Relaxed structures: amorphous Sn68Al22Zn10 oxide

A learned potential made each cell by melting and quenching, and DFT then relaxed it at 0 K.

A cell of the glass, with its volume free (Al8O64Sn24Zn4), relaxed in r2SCAN+rVV10:
100
Lattice="10.7058 0 0 0 10.7058 0 0 0 10.7058" pbc="T T T"
Sn 4.955 5.554 0.037
O 6.702 6.761 0.051
Al 0.758 4.764 0.544
O 3.266 8.942 0.487
O 6.996 1.786 0.556
O 8.668 9.977 0.862
Zn 9.857 2.368 1.009
O 0.379 8.927 1.028
O 7.863 4.788 1.109
O 1.124 3.136 1.323
Sn 5.536 0.584 1.396
O 3.875 1.709 1.537
O 9.056 7.283 1.527
Sn 1.903 1.205 1.643
O 5.317 3.877 1.596
O 4.833 6.531 1.789
Sn 7.151 6.587 2.023
Al 10.042 9.989 2.017
O 10.687 0.88 2.11
O 0.244 5.346 2.135
Sn 7.136 3.324 2.261
O 2.112 7.328 2.295
Al 3.242 8.881 2.264
O 5.062 9.624 2.4
O 2.983 4.598 2.512
O 8.984 2.81 2.635
Al 4.062 3.154 2.694
Sn 0.111 7.225 2.827
Al 3.504 6.262 2.938
O 2.292 10.284 2.869
O 6.251 1.579 3.019
Sn 1.245 4.002 3.3
O 2.368 2.25 3.505
O 6.997 5.087 3.48
O 10.14 9.012 3.489
O 6.802 7.7 3.708
O 3.812 8.003 3.713
Zn 9.655 2.134 4.275
O 4.752 3.22 4.409
O 9.359 6.549 4.352
Sn 5.425 9.078 4.417
O 4.303 0.21 4.619
O 1.237 6.33 4.588
O 3.761 5.678 4.685
Sn 2.301 0.451 4.848
O 0.061 3.819 4.817
O 0.325 0.886 4.952
Sn 5.794 1.526 5.021
O 7.76 2.19 5.092
Sn 7.447 6.196 5.143
Zn 9.392 8.517 5.235
Sn 2.885 7.354 5.462
O 6.59 10.374 5.47
Al 4.629 4.49 5.692
O 1.936 9.172 5.698
Sn 10.457 5.598 5.905
O 4.639 8.148 6.048
O 8.555 4.821 6.209
O 5.922 5.561 6.299
O 7.625 7.883 6.255
O 9.162 10.135 6.273
Al 10.363 0.614 6.541
O 2.795 1.349 6.562
O 10.45 7.534 6.623
O 5.8 2.878 6.755
Sn 7.878 2.923 6.914
O 9.805 2.193 7.031
O 3.657 4.314 7.219
Sn 7.48 9.709 7.242
O 2.333 6.914 7.374
Zn 5.53 7.084 7.457
Sn 1.125 8.65 7.537
O 0.468 4.741 7.609
O 0.707 10.675 7.771
O 7.37 0.996 8.04
O 5.95 8.853 8.187
Sn 2.41 0.949 8.49
Sn 2.266 5.162 8.502
Sn 4.814 3.212 8.561
O 8.406 3.666 8.646
O 2.839 9.538 8.735
Sn 10.385 3.078 8.756
O 1.628 2.795 8.919
O 8.542 9.522 9.022
O 4.279 1.421 9.079
O 9.066 6.72 9.236
O 4.421 6.931 9.275
O 6.149 4.526 9.383
O 0.531 8.45 9.4
Sn 4.607 8.926 9.626
O 3.642 4.285 9.864
Sn 8.091 5.195 9.905
Sn 7.944 0.509 9.983
O 9.679 1.555 9.973
O 1.605 5.836 10.223
O 10.035 4.22 10.41
Sn 9.412 8.286 10.397
O 1.763 0.406 10.501
Al 1.662 9.314 10.464
O 5.925 10.201 10.481

A cell of the glass, with its volume free (Al8O65Sn25Zn3), relaxed in r2SCAN+rVV10:
101
Lattice="10.7201 0 0 0 10.7201 0 0 0 10.7201" pbc="T T T"
O 2.15 2.894 0.008
O 9.075 4.04 0.026
Al 4.675 0.395 0.1
Sn 0.417 6.742 0.135
O 9.118 6.988 0.07
Sn 8.032 0.268 0.186
Zn 0.101 3.199 0.304
O 2.803 0.134 0.375
O 7.15 2.132 0.527
O 5.094 7.25 0.921
O 3.569 4.839 1.043
O 4.634 1.999 1.067
Sn 8.115 5.5 1.077
Al 3.27 3.159 1.333
O 9.385 0.715 1.59
Sn 3.177 6.733 1.617
O 7.536 9.502 1.73
O 4.862 10.136 1.656
O 1.181 6.168 1.897
Sn 6.237 2.484 2.252
O 0.291 3.51 2.259
O 6.9 4.394 2.301
Sn 5.895 8.509 2.291
Sn 3.009 0.005 2.378
O 9.385 5.818 2.547
O 2.614 8.655 2.483
O 2.519 2.197 2.649
O 7.044 6.831 2.759
O 1.103 0.002 3.091
Sn 8.784 10.327 3.111
O 4.857 3.603 3.312
Al 5.695 5.316 3.315
O 7.082 1.169 3.442
O 4.173 6.34 3.402
Sn 0.434 1.996 3.575
Sn 0.279 5.13 3.638
O 9.765 8.522 3.555
Al 8.689 6.893 3.788
O 4.224 0.812 3.923
Sn 1.182 8.855 3.983
O 9.641 0.98 4.291
O 1.433 6.915 4.302
O 5.463 8.76 4.275
Sn 3.462 2.703 4.466
O 2.276 4.459 4.544
O 10.284 3.519 4.719
O 9.821 6.142 4.994
O 8.007 10.017 5.031
O 5.997 5.556 5.055
O 1.75 1.875 5.157
O 7.788 7.545 5.188
O 2.771 9.462 5.186
Sn 2.951 6.177 5.267
Sn 7.805 1.282 5.399
O 7.662 3.33 5.412
Sn 4.724 10.273 5.446
O 0.384 9.345 5.823
Sn 5.982 7.433 5.947
Sn 9.255 8.597 6.028
O 4.512 3.424 6.102
O 5.98 1.062 6.28
Al 9.318 3.535 6.295
O 4.042 7.294 6.399
O 3.47 0.561 6.659
Sn 6.419 4.354 6.664
Al 1.927 10.171 6.658
O 9.263 1.753 6.769
Zn 1.297 2.699 6.826
O 5.871 9.236 6.927
O 1.819 6.367 7.135
O 0.036 4.078 7.194
O 9.133 7.104 7.503
O 1.014 0.728 7.627
Sn 4.517 2 7.584
O 6.229 6.163 7.564
O 8.245 4.218 7.724
O 8.876 9.629 7.667
Sn 10.716 5.93 7.854
O 2.242 9.307 8.132
O 2.699 2.858 8.181
Sn 9.823 0.551 8.376
O 5.901 3.243 8.368
Sn 2.872 7.549 8.542
Al 6.059 9.298 8.715
O 3.88 5.804 9.012
O 0.137 7.676 9.09
Al 9.029 8.219 9.127
O 4.66 8.319 9.14
O 4.108 0.92 9.209
O 8.193 1.416 9.155
O 7.202 8.055 9.277
Sn 2.072 1.233 9.507
Sn 7.645 3.323 9.506
Sn 5.682 6.598 9.545
Zn 2.664 4.43 9.555
O 0.732 5.119 9.668
O 0.12 1.574 9.842
O 9.371 9.811 9.993
O 6.203 10.485 10.033
O 6.746 5.115 10.322
O 2.319 7.431 10.59

A cell of the glass, with its volume free (Al8O64Sn24Zn4), relaxed in r2SCAN+rVV10:
100
Lattice="10.5742 0 0 0 10.5742 0 0 0 10.5742" pbc="T T T"
O 0.665 3.064 0
O 1.22 6.04 0.184
O 2.261 0.611 0.334
O 7.279 1.671 0.298
Sn 0.458 7.84 0.61
O 2.677 8.152 0.795
O 7.084 6.467 1.186
O 7.31 9.237 1.21
Al 0.806 0.433 1.35
O 5.172 2.214 1.361
Zn 7.939 4.555 1.533
O 3.708 5.489 1.55
O 0.083 9.474 1.695
Sn 6.548 0.488 1.821
O 2.882 3.035 1.808
O 4.524 10.028 1.808
O 9.868 4.589 1.939
Sn 1.008 3.587 1.963
Al 4.539 3.887 2.007
O 9.758 7.257 2.13
Zn 3.564 1.302 2.374
O 0.254 1.759 2.416
O 8.485 0.432 2.559
O 6.253 4.488 2.592
Sn 8.887 9.029 2.664
Al 3.463 8.94 2.918
O 2.192 10.454 2.884
O 4.603 7.456 3.026
Sn 6.474 6.711 3.079
O 1.28 5.138 3.243
Al 10.071 5.868 3.186
Sn 3.125 6.012 3.407
O 2.078 7.836 3.381
O 8.4 2.957 3.539
O 6.072 0.768 3.712
O 8.311 5.742 3.704
O 4.093 4.249 3.816
O 7.168 8.504 3.83
Sn 9.474 1.365 4.026
O 9.766 9.726 4.436
O 3.548 1.732 4.474
O 3.981 9.584 4.55
Sn 7.266 4.203 4.552
O 10.453 6.805 4.688
Sn 2.311 0.292 4.864
O 6.04 5.904 4.91
O 0.709 1.555 5.034
Al 1.428 7.642 5.049
Sn 5.906 9.85 5.001
Al 4.288 3.131 5.159
O 2.828 6.491 5.339
O 6.056 2.965 5.637
O 1.75 9.249 5.874
O 7.666 10.381 5.931
O 8.963 2.138 5.978
Al 8.992 9.214 5.971
O 0.605 4.501 6.287
O 8.361 7.581 6.331
O 7.984 4.92 6.489
Sn 9.756 6.061 6.466
O 3.424 3.605 6.61
O 5.57 8.428 6.555
Sn 6.49 6.631 6.744
O 5.452 0.546 6.848
Sn 0.277 2.546 6.784
O 0.959 7.116 6.848
Sn 7.203 1.632 6.916
Sn 2.511 5.536 7.024
O 4.751 5.647 7.266
O 10.105 9.482 7.328
O 1.451 1.328 7.748
Sn 1.649 8.762 7.854
Sn 5.401 9.611 8.203
Sn 4.622 3.928 8.288
O 9.85 3.247 8.386
O 8.4 0.983 8.46
O 6.453 2.91 8.5
O 9.707 5.944 8.478
O 2.77 7.066 8.523
O 3.349 9.74 8.488
Zn 7.929 4.752 8.615
O 2.125 4.456 8.677
O 6.958 6.421 8.7
O 7.299 9.161 8.783
Sn 9.312 9.783 9.127
Zn 2.152 1.973 9.425
O 4.051 2.379 9.358
Sn 0.298 4.734 9.498
O 0.795 9.077 9.58
O 5.332 0.193 9.915
Sn 9.032 2.208 9.99
O 4.794 4.961 9.979
O 5.004 8.104 9.975
Al 5.615 1.961 10.122
O 9.157 8.08 10.22
O 8.556 4.114 10.325
Sn 3.538 6.468 10.327
Sn 7.098 7.754 10.268
O 10.05 0.601 10.486
Sn 3.641 9.767 10.561

A cell of the glass, with its volume free (Al8O65Sn25Zn3), relaxed in r2SCAN+rVV10:
101
Lattice="10.7391 0 0 0 10.7391 0 0 0 10.7391" pbc="T T T"
O 3.519 4.47 0.017
Sn 4.95 9.676 0.032
Sn 7.308 1.56 0.064
O 2.383 1.987 0.051
O 7.994 7.754 0.079
O 9.369 5.367 0.429
O 3.863 7.96 0.404
Al 7.756 5.981 0.451
Al 9.983 3.601 0.75
Sn 4.019 2.643 0.875
O 1.009 7.322 0.903
O 0.844 4.553 1.009
O 8.295 3.138 1.071
Sn 10.402 0.054 1.342
O 4.3 0.568 1.362
O 0.123 2.053 1.477
O 6.25 9.504 1.682
O 1.533 9.762 1.707
O 6.781 1.474 2.074
O 7.259 6.369 2.088
Sn 7.811 8.306 2.106
O 9.68 8.979 2.108
Zn 2.104 4.901 2.447
O 3.562 3.578 2.569
Sn 0.664 7.904 2.852
Sn 5.451 0.33 2.976
Sn 7.785 2.975 3.041
O 9.412 0.817 3.159
O 6.277 4.178 3.268
O 2.274 6.657 3.339
Zn 2.524 10.403 3.333
O 9.659 3.611 3.417
O 2.205 1.518 3.527
Sn 0.323 2.143 3.523
O 10.274 6.487 3.583
O 4.254 9.747 3.921
O 7.303 7.949 4.037
Sn 6.668 5.916 4.073
O 1.096 9.382 4.133
Al 3.282 2.913 4.215
O 1.296 3.94 4.158
O 4.904 7.035 4.184
O 4.823 1.825 4.314
O 6.67 10.547 4.514
O 7.634 2.208 4.91
Sn 10.368 4.972 4.919
O 8.371 5.193 5.02
Sn 5.686 8.766 4.991
Sn 8.63 0.443 5.125
O 3.959 4.59 5.061
Sn 3.139 6.559 5.133
O 10.712 1.105 5.362
O 9.282 9.384 5.372
O 2.829 2.447 5.91
Sn 5.877 1.554 5.991
Sn 0.402 9.461 6.018
O 6.458 6.043 6.14
O 1.469 7.755 6.096
O 4.114 8.01 6.479
O 10.51 3.513 6.698
O 2.299 5.536 6.727
Al 8.225 5.753 6.726
O 10.053 6.165 6.661
O 6.628 8.798 6.741
O 7.416 0.689 6.917
Sn 1.114 1.937 6.88
O 1.879 10.635 6.908
Sn 3.624 4.028 7.005
O 4.92 0.052 7.153
O 5.39 3.01 7.314
Sn 5.727 7.148 7.641
O 8.13 4.326 7.751
Sn 0.98 6.691 7.782
Sn 3.393 9.586 7.795
O 10.377 9.229 7.893
Al 6.547 10.198 8.02
O 10.257 1.375 8.1
O 7.705 6.818 8.139
O 2.32 3.01 8.213
Al 9.412 3.067 8.234
O 4.8 5.382 8.26
O 2.24 8.094 8.687
O 8.175 9.911 8.78
Sn 6.437 3.938 8.878
O 5.342 8.714 8.889
Sn 8.864 8.125 8.989
Al 9.839 10.68 9.027
O 7.863 2.455 9.112
O 10.406 7.047 9.344
O 1.448 5.544 9.404
O 10.414 3.403 9.729
O 3.244 10.233 9.744
O 6.132 0.209 9.78
Sn 1.733 3.655 10.003
O 6.389 5.442 10.265
O 0.246 9.97 10.252
O 5.675 2.787 10.485
Zn 4.421 6.118 10.557
Sn 1.934 8.842 10.594
O 8.998 0.507 10.726
Al 0.233 6.016 10.716

A cell of the glass, with its volume free (Al8O64Sn24Zn4), relaxed in r2SCAN+rVV10:
100
Lattice="10.7349 0 0 0 10.7349 0 0 0 10.7349" pbc="T T T"
O 5.357 10.556 0.043
O 1.683 4.44 0.077
Sn 7.338 7.347 0.109
Sn 3.393 10.626 0.201
O 4.823 4.391 0.251
O 0.603 6.84 0.309
Sn 4.257 6.224 0.414
O 0.596 1.78 0.718
O 5.461 7.706 0.662
O 3.393 1.951 0.776
O 1.959 9.438 0.938
Al 7.556 1.78 0.999
O 10.013 4.408 1.536
O 10.265 10.375 1.493
O 7.415 0.013 1.621
Sn 0.944 5.516 1.741
Zn 4.57 3.234 1.805
O 2.866 6.318 1.83
O 5.982 1.976 1.884
O 7.053 5.627 1.862
O 7.972 8.061 1.908
Al 5.704 0.231 2.009
O 8.697 2.364 2.272
O 3.979 10.495 2.286
Sn 0.069 2.519 2.502
Sn 8.409 4.392 2.737
Sn 1.199 9.788 2.712
Sn 8.744 9.799 2.669
O 1.486 3.906 3.029
O 4.614 4.691 3.238
Sn 6.898 7.045 3.377
O 4.971 7.727 3.352
O 1.047 0.942 3.46
O 10.37 8.818 3.48
O 0.637 6.253 3.56
Sn 3.494 6.427 3.69
O 6.007 10.36 3.721
O 2.493 8.534 3.81
O 8.608 6.036 3.946
O 9.874 3.421 4.206
O 7.149 3.641 4.216
Sn 4.211 9.577 4.168
O 8.726 0.318 4.37
O 7.96 8.481 4.478
Al 5.58 4.325 4.672
Al 1.034 4.796 4.729
Sn 9.889 7.334 4.756
Sn 8.387 2.232 5.021
Zn 2.026 1.466 5.062
O 6.061 6.04 5.091
O 2.691 5.533 5.197
O 3.349 0.112 5.435
Sn 7.127 10.177 5.438
O 1.43 3.301 5.731
O 6.74 1.388 5.81
O 5.506 8.901 5.762
O 4.635 3.469 5.873
O 0.133 5.978 5.906
O 10.377 8.447 6.401
O 1.251 0.779 6.813
O 9.292 2.288 6.818
Sn 6.092 7.268 6.773
Al 1.076 7.256 6.88
O 2.558 8.351 6.976
Zn 5.445 2.053 7.249
Sn 3.489 4.506 7.173
O 8.048 6.927 7.16
O 7.742 9.647 7.285
Sn 0.481 2.569 7.362
O 4.471 6.293 7.359
Sn 2.748 10.399 7.544
O 1.962 5.772 7.609
O 4.612 0.295 7.855
O 7.445 3.854 8.047
O 2.113 3.313 8.337
Sn 9.269 8.639 8.301
Al 3.645 7.687 8.351
O 5.371 8.31 8.404
O 6.819 1.234 8.506
O 4.787 3.563 8.473
Sn 8.449 5.48 8.5
O 0.383 7.475 8.521
O 10.237 4.575 8.568
Sn 8.435 2.26 8.892
Sn 6.173 10.137 8.92
O 10.474 1.935 9.113
O 3.009 9.167 9.289
Sn 1.008 5.718 9.382
O 10.449 9.841 9.439
O 2.238 0.734 9.451
Al 6.028 4.077 9.65
O 6.658 5.801 9.578
O 3.07 6.598 9.661
O 7.673 9.033 9.741
O 9.015 6.921 9.772
Zn 1.113 8.593 10.123
Sn 2.035 2.567 10.227
O 8.64 1.048 10.497
O 7.309 3.151 10.514
Al 10.298 0.512 10.556

A cell of the glass, with its volume free (Al8O66Sn25Zn4), relaxed in r2SCAN+rVV10:
103
Lattice="10.869 0 0 0 10.869 0 0 0 10.869" pbc="T T T"
O 4.966 2.302 0.069
O 7.728 5.888 0.291
Al 8.017 7.734 0.278
O 0.062 10.691 0.389
O 3.841 9.77 0.52
Al 6.448 4.605 0.602
Al 10.239 1.439 0.682
Al 10.499 8.989 0.654
O 1.689 6.256 0.827
Zn 4.045 0.695 0.912
O 9.533 3.777 0.896
O 8.552 1.131 0.995
O 6.353 8.099 1.021
Sn 0.711 4.346 1.149
Sn 2.509 8.407 1.081
O 4.944 5.262 1.202
O 8.798 9.05 1.36
O 6.234 0.586 1.74
O 0.519 2.288 1.679
O 6.902 3.613 2.023
Zn 5.234 7 2.112
O 0.738 8.616 2.055
Sn 7.953 10.55 2.394
O 3.837 1.714 2.504
O 2.116 3.977 2.589
Sn 8.722 4.132 2.734
O 3.567 7.89 2.7
Zn 5.617 2.259 2.751
O 10.487 5.132 2.908
Sn 1.979 1.989 3.066
O 1.867 0.024 3.178
O 9.797 0.06 3.234
O 7.669 5.727 3.643
Sn 0.511 9.621 3.804
O 7.427 8.88 3.903
O 8.786 2.607 3.992
Zn 3.143 4.706 3.957
O 4.691 5.986 4.037
O 7.264 0.619 4.139
O 10.347 7.744 4.173
Al 0.139 6.06 4.352
O 5.823 3.053 4.593
O 1.865 6.082 4.585
Sn 3.304 7.533 4.625
Al 9.847 1.155 4.701
O 0.533 2.09 4.687
Sn 8.474 7.34 4.772
O 3.028 2.979 4.932
Sn 6.215 5.079 5.045
O 4.537 9.32 5.124
O 1.9 8.893 5.204
Sn 6.363 10.054 5.179
Al 7.448 2.224 5.257
O 10.595 10.411 5.521
O 9.74 5.618 5.56
O 6.848 6.804 5.946
O 7.568 3.928 6.078
O 6.076 1.104 6.198
O 8.838 1.449 6.183
O 3.23 0.768 6.29
Sn 1.703 2.101 6.298
Sn 4.534 2.567 6.307
O 4.83 4.667 6.5
O 8.855 8.288 6.533
O 3.529 7.437 6.626
Sn 3.216 9.622 6.753
Al 8.878 4.801 6.884
Sn 10.614 9.154 7.096
O 6.8 9.592 7.07
O 0.527 1.41 7.63
O 2.798 3.224 7.567
O 0.16 7.34 7.726
Sn 7.339 7.648 7.817
Sn 4.085 5.963 7.873
O 1.574 9.781 7.869
Sn 6.002 0.267 8.15
Sn 9.436 1.584 8.123
O 9.416 3.631 8.094
O 4.999 2.032 8.219
O 8.324 5.881 8.222
O 4.439 9.801 8.332
O 9.946 10.385 8.547
O 5.507 7.174 8.601
O 7.619 1.286 8.866
O 2.431 6.094 9.002
Sn 0.924 0.169 9.408
O 4.536 4.599 9.356
Sn 3.548 2.714 9.472
Sn 0.639 6.907 9.568
O 7.412 8.483 9.613
O 10.441 1.869 9.872
Sn 8.893 4.652 9.885
O 2.618 1.011 9.96
O 10.836 5.081 10.07
O 6.02 10.697 10.107
O 7.219 3.548 10.238
Sn 5.299 8.777 10.225
O 1.224 8.698 10.37
O 9.815 7.586 10.617
Sn 6.867 1.571 10.824
O 2.346 3.748 10.78
Sn 3.378 5.471 10.817
O 3.894 7.406 10.8
